Relaxed structures: Fd-3m LaNi2(110) on Ama2 Sr2SnS4(100)

2 cells of LaNi2(110) on 2 of Sr2SnS4(100), with [001] along [001]; the film is strained by +0.4% and +0.0% in the plane and −0.1% along its normal. The learned potential PET-MAD placed the film on the substrate, for up to three pairs of terminations. DFT then relaxed up to 6 Å on each side of the interface, with the rest of the substrate held and the rest of the film rigid, and the same atoms of each slab alone.

The interface (20 La, 40 Ni, 32 S, 8 Sn and 16 Sr atoms), relaxed in r2SCAN+rVV10:
116
Lattice="4.1895 5.9473 0 -8.4424 5.9473 0 0 0 46.08" pbc="T T F"
Sr -4.183 11.736 7.039
S 1.395 6.453 7.215
S -5.47 6.173 7.329
S -2.026 7.355 8.872
Sn -4.41 7.521 9.012
Sn -2.212 1.814 9.133
S -2.569 4.146 9.106
S -4.806 9.914 9.142
S 0.215 1.629 9.156
Sr 0.517 4.479 9.284
Sr -5.493 4.103 9.539
S -5.092 6.593 11.146
S 1.192 6.664 11.139
Sr 0.012 0.019 11.611
Sr -2.135 6.019 11.575
S -0.506 3.337 12.172
S -2.632 9.284 12.172
Sr -2.451 2.074 14.122
Sn -5.993 4.462 14.122
Sn 0.323 4.461 14.122
S -3.642 4.895 14.122
S 2.674 4.895 14.122
S -7.079 6.631 14.122
S -0.763 6.631 14.122
Sr -4.577 8.021 14.122
S -0.506 3.337 16.072
S -2.632 9.284 16.072
Sr -2.129 5.944 16.62
Sr 4.187 5.943 16.62
S -5.13 6.594 17.169
S 1.186 6.594 17.169
S 0.185 1.514 19.119
Sn -2.224 1.807 19.119
S -2.607 4.166 19.119
Sr -5.664 4.338 19.119
Sr 0.652 4.338 19.119
S -1.941 7.461 19.119
Sn -4.35 7.754 19.119
S -4.733 10.113 19.119
S -5.219 6.568 21.032
S 1.288 6.487 21.088
Sr -8.231 6.126 21.612
Sr -2.21 5.975 21.7
S -3.004 9.229 22.042
S -0.026 3.476 22.162
Sr -5.771 8.748 23.185
S -3.508 3.898 23.261
Sr 1.032 7.113 24.063
S -6.826 6.259 24.2
Sn -1.886 9.47 24.187
Sn -1.029 3.688 24.46
S -1.562 6.414 24.727
S 1.551 4.594 25.508
Sr -4.212 5.708 25.64
S -4.157 8.699 25.565
La 4.056 5.802 26.303
S 0.867 7.948 27.118
La -0.483 5.178 27.544
La -2.057 8.44 27.477
La -5.824 8.753 27.84
Ni -1.387 2.317 28.014
Ni -3.638 3.966 28.057
Ni -5.784 5.345 28.243
Ni -7.761 6.877 28.346
Ni -3.634 6.17 29.118
Ni -3.774 10.443 29.223
Ni 0.405 7.497 29.254
Ni 0.444 3.129 29.396
La 2.871 6.513 30.203
La -2.101 3.915 30.396
Ni -1.646 6.82 30.386
Ni -3.742 8.283 30.366
La -1.159 9.643 30.45
Ni 2.576 3.762 30.528
Ni 0.397 5.311 30.479
La -6.298 6.77 30.61
Ni -3.704 6.071 31.747
Ni 0.452 3.062 31.831
Ni 0.5 7.572 31.782
Ni -3.758 10.526 31.794
Ni 0.502 0.879 33.056
Ni -1.61 2.363 33.056
Ni -3.72 3.852 33.056
Ni -5.831 5.337 33.056
La -1.094 5.338 33.056
La 2.064 5.337 33.056
La -5.315 8.312 33.056
La -2.157 8.311 33.056
Ni 0.492 3.108 34.341
Ni -3.729 6.081 34.341
Ni 0.477 7.568 34.342
Ni -3.744 10.542 34.342
Ni 2.595 3.85 35.632
Ni 0.486 5.339 35.632
Ni -1.627 6.824 35.632
Ni -3.736 8.312 35.632
La -2.077 3.94 35.703
La 3.048 6.728 35.708
La -6.298 6.914 35.703
La -1.174 9.702 35.708
Ni 0.558 3.203 36.783
Ni -3.663 6.177 36.783
Ni 0.408 7.472 36.789
Ni -3.813 10.446 36.789
Ni 0.5 0.877 38.01
Ni -1.611 2.366 38.011
Ni -3.721 3.85 38.01
Ni -5.832 5.34 38.011
Ni 0.481 3.093 39.048
La -1.297 5.06 38.993
La 2.259 5.629 39.001
Ni -3.74 6.067 39.048
La -5.518 8.034 38.993
La -1.962 8.603 39.001
Ni 0.487 7.588 39.057
Ni -3.734 10.562 39.057

The strained slab of Fd-3m LaNi2(110) alone (20 La and 40 Ni atoms), relaxed in r2SCAN+rVV10:
60
Lattice="4.1895 5.9473 0 -8.4424 5.9473 0 0 0 25.92" pbc="T T F"
La -0.996 1.052 6.641
La -1.956 8.65 7.907
La -0.496 5.287 8.114
La -5.61 8.89 8.117
Ni 0.608 0.915 8.403
Ni -1.675 2.518 8.401
Ni -3.724 3.949 8.432
Ni -5.801 5.41 8.433
Ni -3.685 6.214 9.391
Ni 0.394 7.581 9.418
Ni -3.767 10.514 9.418
Ni 0.468 3.139 9.525
La 2.864 6.542 10.444
Ni -1.674 6.872 10.595
Ni -3.742 8.329 10.596
Ni 2.554 3.777 10.715
La -2.201 3.914 10.739
Ni 0.362 5.321 10.716
La -6.35 6.835 10.742
La -5.382 3.803 10.796
Ni 0.41 3.064 12.026
Ni -3.752 6.12 11.997
Ni 0.44 7.55 12.015
Ni -3.817 10.549 12.016
Ni 0.452 0.883 13.287
Ni -1.66 2.367 13.287
Ni -3.769 3.857 13.287
Ni -5.881 5.341 13.287
La -1.144 5.342 13.288
La 2.014 5.341 13.287
La -5.365 8.316 13.288
La -2.207 8.315 13.287
Ni 0.443 3.112 14.573
Ni -3.779 6.085 14.573
Ni 0.427 7.572 14.573
Ni -3.794 10.546 14.573
La -2.127 3.944 15.934
Ni 2.545 3.854 15.864
Ni 0.436 5.343 15.863
La 2.998 6.732 15.94
Ni -1.676 6.828 15.864
La -6.348 6.918 15.934
Ni -3.785 8.317 15.863
La -1.223 9.706 15.94
Ni 0.508 3.208 17.014
Ni -3.713 6.181 17.014
Ni 0.358 7.476 17.021
Ni -3.863 10.45 17.021
Ni 0.45 0.881 18.241
Ni -1.661 2.37 18.242
Ni -3.771 3.855 18.241
Ni -5.882 5.344 18.242
La -1.347 5.064 19.224
La 2.209 5.633 19.232
La -5.568 8.038 19.224
La -2.012 8.607 19.232
Ni 0.431 3.097 19.279
Ni -3.79 6.071 19.279
Ni 0.438 7.592 19.288
Ni -3.784 10.566 19.288

The interface (20 La, 40 Ni, 32 S, 8 Sn and 16 Sr atoms), relaxed in r2SCAN+rVV10:
116
Lattice="4.1895 5.9473 0 -8.4424 5.9473 0 0 0 46.08" pbc="T T F"
Sr -4.183 11.736 7.138
S 1.395 6.453 7.314
S -5.47 6.173 7.428
S -2.026 7.355 8.972
Sn -4.41 7.521 9.111
Sn -2.212 1.814 9.232
S -2.569 4.146 9.205
S -4.806 9.914 9.241
S 0.215 1.629 9.255
Sr 0.517 4.479 9.383
Sr -5.493 4.103 9.638
S -5.092 6.593 11.245
S 1.192 6.664 11.238
Sr 0.012 0.019 11.71
Sr -2.135 6.019 11.674
S -0.506 3.337 12.271
S -2.632 9.284 12.271
Sr -2.451 2.074 14.221
Sn -5.993 4.462 14.221
Sn 0.323 4.461 14.221
S -3.642 4.895 14.221
S 2.674 4.895 14.221
S -7.079 6.631 14.221
S -0.763 6.631 14.221
Sr -4.577 8.021 14.221
S -0.506 3.337 16.171
S -2.632 9.284 16.171
Sr -2.129 5.944 16.719
Sr 4.187 5.943 16.719
S -5.13 6.594 17.268
S 1.186 6.594 17.268
S 0.185 1.514 19.218
Sn -2.224 1.807 19.218
S -2.607 4.166 19.218
Sr -5.664 4.338 19.218
Sr 0.652 4.338 19.218
S -1.941 7.461 19.218
Sn -4.35 7.754 19.218
S -4.733 10.113 19.218
S 1.238 6.426 21.144
S -5.253 6.596 21.13
Sr -8.211 5.99 21.708
Sr -2.184 6.159 21.823
S -3.238 9.213 22.29
S -3.753 3.984 22.825
S 0.057 2.595 23.098
Sr 1.572 7.496 23.888
Sr -5.611 8.548 24.028
Sn -1.688 9.553 24.176
S -0.751 5.802 24.472
S -6.4 5.904 25.278
Sr -3.433 5.403 25.449
Sn -0.254 3.439 25.503
S 2.714 5.274 25.719
S -3.257 8.188 25.77
S -3.861 2.72 26.219
Ni 1.573 4.029 27.173
Ni -2.102 3.293 27.336
La -0.104 6.182 27.304
Ni -6.326 6.131 27.404
Ni -2.627 7.408 27.644
La -4.147 9.82 27.849
La -0.707 1.05 27.929
La -4.971 3.661 28.606
Ni -0.206 3.706 28.667
Ni -6.53 8.149 28.703
Ni -2.349 5.283 28.754
Ni -4.491 6.686 28.826
Ni 1.965 4.616 29.65
Ni -2.336 3.011 29.819
Ni -6.608 5.926 29.821
Ni -2.274 7.538 29.946
La -0.485 5.443 30.868
Ni 1.95 6.788 30.944
La 0.283 2.231 31.005
La -4.911 8.427 30.971
Ni -4.454 11.244 30.959
Ni -0.178 8.291 31.12
Ni -2.339 9.76 31.115
La -3.812 5.333 31.172
Ni -2.25 3.066 32.349
Ni 1.914 4.543 32.323
Ni -6.526 6.048 32.342
Ni -2.284 7.532 32.408
La -0.702 0.82 33.623
La -4.924 3.793 33.623
Ni -0.187 3.792 33.623
Ni -2.296 5.282 33.623
Ni -4.408 6.766 33.623
La 0.329 6.768 33.623
Ni -6.518 8.255 33.623
La -3.892 9.741 33.623
Ni -2.31 3.012 34.903
Ni 1.946 4.57 34.902
Ni -6.531 5.985 34.903
Ni -2.275 7.544 34.902
La 0.335 2.27 36.089
La -3.887 5.244 36.089
La -0.685 5.305 36.092
La -4.906 8.278 36.092
Ni 1.916 6.765 36.323
Ni -0.199 8.249 36.324
Ni -2.305 9.739 36.323
Ni -4.42 11.223 36.324
Ni -2.349 2.948 37.516
Ni 1.991 4.627 37.515
Ni -6.57 5.922 37.516
Ni -2.231 7.6 37.515
Ni -0.182 3.788 38.429
Ni -2.294 5.276 38.427
Ni -4.404 6.761 38.429
Ni -6.515 8.249 38.427
La -0.51 1.084 38.957
La -4.731 4.057 38.957
La 0.147 6.498 38.955
La -4.075 9.472 38.955

The strained slab of Fd-3m LaNi2(110) alone (20 La and 40 Ni atoms), relaxed in r2SCAN+rVV10:
60
Lattice="4.1895 5.9473 0 -8.4424 5.9473 0 0 0 25.6" pbc="T T F"
La -0.838 5.173 6.368
La -4.899 8.389 6.954
Ni -6.524 6.052 7.705
Ni -2.885 2.253 7.819
Ni 1.328 4.38 7.853
Ni -2.293 6.931 7.856
La 3.488 6.418 8.194
La -1.11 9.651 8.204
Ni -0.688 3.272 8.36
Ni -2.661 4.661 8.368
Ni -4.426 6.571 8.773
Ni -6.735 8.2 8.783
La -0.115 6.156 9.655
Ni -2.428 2.878 10.009
Ni 2.18 4.617 10.028
Ni -2.337 7.796 10.034
Ni -6.495 6.072 10.066
La -4.811 8.458 10.915
La 0.209 2.667 11.08
La -3.516 5.29 11.081
Ni -2.22 9.912 11.225
Ni -4.312 11.383 11.225
Ni 2.015 6.778 11.256
Ni -0.246 8.37 11.256
Ni -2.279 3.08 12.486
Ni 1.943 4.567 12.466
Ni -6.44 6.135 12.455
Ni -2.299 7.553 12.468
La -0.699 0.831 13.673
La -4.92 3.805 13.673
Ni -0.183 3.804 13.673
Ni -2.293 5.293 13.673
Ni -4.404 6.777 13.673
La 0.333 6.779 13.673
Ni -6.514 8.267 13.673
La -3.888 9.753 13.673
Ni -2.306 3.023 14.953
Ni 1.95 4.582 14.952
Ni -6.527 5.997 14.953
Ni -2.272 7.556 14.952
La 0.338 2.281 16.139
La -3.883 5.255 16.139
La -0.681 5.316 16.142
La -4.902 8.29 16.142
Ni 1.92 6.776 16.373
Ni -0.195 8.261 16.374
Ni -2.302 9.75 16.373
Ni -4.416 11.235 16.374
Ni -2.345 2.96 17.566
Ni 1.994 4.638 17.565
Ni -6.566 5.934 17.566
Ni -2.227 7.612 17.565
Ni -0.179 3.799 18.479
Ni -2.29 5.287 18.477
Ni -4.4 6.773 18.479
Ni -6.511 8.261 18.477
La -0.506 1.095 19.007
La -4.727 4.069 19.007
La 0.15 6.51 19.005
La -4.071 9.483 19.005
